Relaxed point defects in ZnBeGe2N4 (I-4)

Each is one defect in a periodic cell, named by the atoms that it adds and removes. Nearby atoms may have rearranged, and its site needn't be the most stable one. Unless it was free, the lattice is the bulk crystal's, which may come from another functional.

One interstitial Li atom (Be8Ge16LiN32Zn8), relaxed in r2SCAN with the lattice free:
65
Lattice="-8.7306 0.0071 0 4.3617 4.3767 8.7036 -0.0143 17.5211 17.4071" pbc="T T T"
Be -8.704 2.191 2.173
Be -4.395 2.185 2.173
Ge -8.727 4.377 4.348
Ge -4.365 4.375 4.357
N -3.299 3.381 5.521
N 1.062 3.37 5.51
N -5.429 5.382 5.512
N -1.042 5.353 5.545
Be -6.548 4.378 6.509
Be -2.184 4.367 6.541
Ge -4.385 6.566 6.54
Ge 0.01 6.562 6.54
N -3.186 5.503 7.534
N 1.191 5.483 7.529
Zn -0.007 4.377 8.698
Ge -6.553 6.568 8.674
Ge -2.187 6.564 8.7
Zn -4.368 8.752 8.698
N 3.264 5.595 9.848
N 1.092 7.526 9.848
N -1.131 5.559 9.868
N -3.243 7.57 9.868
N -5.52 9.93 9.866
Ge 2.177 8.629 10.873
Ge -2.185 8.751 10.878
Be -4.283 10.94 10.869
Li -6.556 10.948 11.018
N 3.386 7.649 11.896
N -0.998 7.698 11.885
N -3.373 9.821 11.881
N 1.023 9.802 11.896
Zn -2.191 10.945 13.057
Ge -4.378 13.137 13.061
Ge -0.017 13.135 13.052
Zn 2.174 10.941 13.239
N -3.315 12.131 14.216
N 1.029 12.152 14.248
N -5.444 14.132 14.224
N -1.075 14.136 14.213
Be -2.195 13.135 15.213
Be 2.17 13.139 15.245
N -1.205 12.022 16.232
N 3.172 12.003 16.238
N -3.204 14.254 16.213
N 1.172 14.258 16.241
Ge -2.195 15.325 17.328
Zn -4.379 13.141 17.399
Ge -6.56 15.329 17.398
Zn -0.011 17.509 17.399
N 3.231 14.324 18.571
N -3.231 16.343 18.569
N 1.111 16.319 18.571
Be 4.262 15.326 19.573
Ge 2.164 17.515 19.581
Ge -2.197 17.637 19.577
N 3.353 16.445 20.584
N -1.044 16.464 20.599
N -3.406 18.617 20.599
N 0.978 18.568 20.589
Zn -2.198 19.705 21.783
Zn 2.167 19.702 21.751
Ge -4.372 19.702 23.92
Ge -0.024 19.708 23.92
N -1.2 20.768 24.945
N 3.177 20.772 24.916
